Relaxed structures from a DFT study of a free-standing (011) film of 8 cation layers cut from polar orthorhombic (Pca21) ZrO2; polar axis c, with 2 H2O taken up on each face and 1 × (H⁺ taken off on the positive face and H⁺ added on the negative face) per 38 Å² cell

They can include metastable forms, forms that only their symmetry keeps from distorting, and reference structures, such as a clean host or a free molecule. Many lattices were held, and may come from another functional. Learned potentials proposed many of the starting structures, and made any amorphous part.

A film (8 H, 36 O and 16 Zr atoms), relaxed in r2SCAN+rVV10:
60
Lattice="5.2732 0 0 0 7.1749 0 0 0 31.8" pbc="T T F"
H 5.246 3.313 6.979
H 0.15 5.699 7.652
O 0.082 3.826 7.782
O 0.105 6.622 7.959
H 2.871 4.563 9.015
O 3.999 1.665 9.552
Zr 5.257 3.396 9.724
Zr 0.113 0.144 9.763
O 1.327 1.85 9.761
O 3.332 4.492 9.859
O 0.756 5.222 10.309
Zr 2.809 1.711 11.28
O 3.948 6.947 11.288
O 1.341 0.132 11.626
Zr 2.395 5.416 11.58
O 4.539 2.862 11.723
O 1.877 3.382 12.099
O 3.852 5.186 13.146
Zr 5.058 7.082 13.193
O 3.298 1.051 13.413
Zr 0.154 3.591 13.367
O 1.22 5.476 13.413
O 0.662 1.566 13.996
O 4.037 3.383 14.953
Zr 2.799 5.25 15.01
Zr 2.472 1.774 15.111
O 1.412 3.657 15.217
O 4.578 6.442 15.217
O 1.953 6.946 15.754
O 3.863 1.583 16.731
Zr 5.108 3.441 16.82
Zr 0.164 7.164 16.903
O 1.228 1.852 17.016
O 3.329 4.637 17.03
O 0.694 5.15 17.529
O 4.034 6.938 18.489
Zr 2.798 1.658 18.585
Zr 2.456 5.338 18.712
O 1.396 0.04 18.803
O 4.577 2.841 18.836
O 1.945 3.352 19.34
O 3.877 5.196 20.343
Zr 5.099 7.022 20.321
O 3.338 0.989 20.572
Zr 0.135 3.525 20.602
O 1.207 5.419 20.647
O 0.69 1.505 21.106
O 3.911 3.268 21.975
Zr 2.781 5.054 22.119
Zr 2.456 1.778 22.227
O 1.426 3.564 22.403
O 4.551 6.435 22.505
H 0.971 6.72 22.918
O 1.94 6.879 22.93
H 4.325 7.106 23.167
O 3.236 1.82 24.156
O 3.311 4.5 24.32
H 3.293 3.496 24.381
H 4.24 4.73 24.445
H 2.829 1.258 24.821

A film (8 H, 36 O and 16 Zr atoms), relaxed in r2SCAN+rVV10:
60
Lattice="5.2732 0 0 0 7.1749 0 0 0 31.9" pbc="T T F"
H 5.253 3.302 6.993
H 0.159 5.689 7.667
O 0.088 3.814 7.796
O 0.116 6.612 7.974
H 2.873 4.552 9.029
O 4.003 1.655 9.567
Zr 5.259 3.386 9.739
Zr 0.118 0.134 9.778
O 1.331 1.841 9.776
O 3.335 4.483 9.872
O 0.758 5.212 10.325
Zr 2.813 1.701 11.296
O 3.953 6.938 11.304
O 1.345 0.122 11.641
Zr 2.398 5.406 11.594
O 4.542 2.852 11.738
O 1.881 3.373 12.114
O 3.855 5.177 13.161
Zr 5.061 7.073 13.209
O 3.301 1.041 13.428
Zr 0.157 3.582 13.383
O 1.224 5.467 13.427
O 0.665 1.558 14.012
O 4.04 3.375 14.968
Zr 2.802 5.242 15.024
Zr 2.475 1.766 15.127
O 1.415 3.649 15.232
O 4.581 6.433 15.232
O 1.955 6.937 15.77
O 3.866 1.576 16.745
Zr 5.111 3.433 16.836
Zr 0.166 7.158 16.918
O 1.231 1.845 17.029
O 3.331 4.626 17.046
O 0.695 5.143 17.544
O 4.033 6.932 18.505
Zr 2.8 1.655 18.601
Zr 2.457 5.333 18.723
O 1.398 0.035 18.817
O 4.583 2.826 18.854
O 1.944 3.348 19.356
O 3.891 5.175 20.348
Zr 5.101 7.017 20.334
O 3.342 0.996 20.59
Zr 0.139 3.516 20.627
O 1.221 5.419 20.665
O 0.698 1.489 21.127
O 3.923 3.274 22.035
Zr 2.792 5.046 22.123
Zr 2.464 1.768 22.251
O 1.431 3.546 22.388
O 4.543 6.436 22.483
H 0.97 6.697 22.932
O 1.938 6.855 22.984
H 4.348 7.059 23.197
O 3.206 1.832 24.199
H 3.25 3.516 24.418
O 3.178 4.518 24.364
H 2.797 1.25 24.845
H 2.42 4.757 24.907

A film (8 H, 36 O and 16 Zr atoms), relaxed in r2SCAN+rVV10:
60
Lattice="5.2732 0 0 0 7.1749 0 0 0 31.7" pbc="T T F"
H 5.266 3.3 6.998
H 0.175 5.688 7.666
O 0.096 3.814 7.801
O 0.135 6.613 7.971
H 2.884 4.55 9.027
O 4.012 1.654 9.568
Zr 5.268 3.385 9.744
Zr 0.128 0.133 9.775
O 1.341 1.839 9.774
O 3.345 4.484 9.871
O 0.767 5.213 10.324
Zr 2.82 1.699 11.295
O 3.961 6.936 11.302
O 1.352 0.121 11.64
Zr 2.406 5.406 11.592
O 4.547 2.852 11.739
O 1.885 3.372 12.11
O 3.862 5.176 13.16
Zr 5.068 7.072 13.208
O 3.307 1.039 13.427
Zr 0.163 3.582 13.383
O 1.231 5.466 13.426
O 0.671 1.557 14.01
O 4.044 3.373 14.966
Zr 2.807 5.242 15.022
Zr 2.479 1.764 15.124
O 1.418 3.649 15.232
O 4.585 6.434 15.231
O 1.959 6.935 15.772
O 3.867 1.577 16.745
Zr 5.114 3.431 16.835
Zr 0.167 7.159 16.92
O 1.235 1.846 17.027
O 3.337 4.625 17.043
O 0.693 5.142 17.546
O 4.034 6.94 18.507
Zr 2.8 1.654 18.601
Zr 2.463 5.345 18.713
O 1.4 0.039 18.81
O 4.592 2.806 18.861
O 1.949 3.354 19.352
O 3.903 5.153 20.305
Zr 5.101 7.021 20.347
O 3.328 0.972 20.606
Zr 0.162 3.526 20.612
O 1.253 5.442 20.669
O 0.721 1.501 21.126
O 3.939 3.268 22.018
Zr 2.82 5.056 22.1
Zr 2.473 1.775 22.264
O 1.455 3.565 22.396
O 4.523 6.44 22.434
H 0.094 6.494 22.919
O 1.893 6.857 23.027
H 2.158 6.923 23.952
O 2.886 1.967 24.319
O 3.193 4.582 24.342
H 3.057 3.573 24.422
H 4.131 4.716 24.519
H 3.681 1.587 24.702
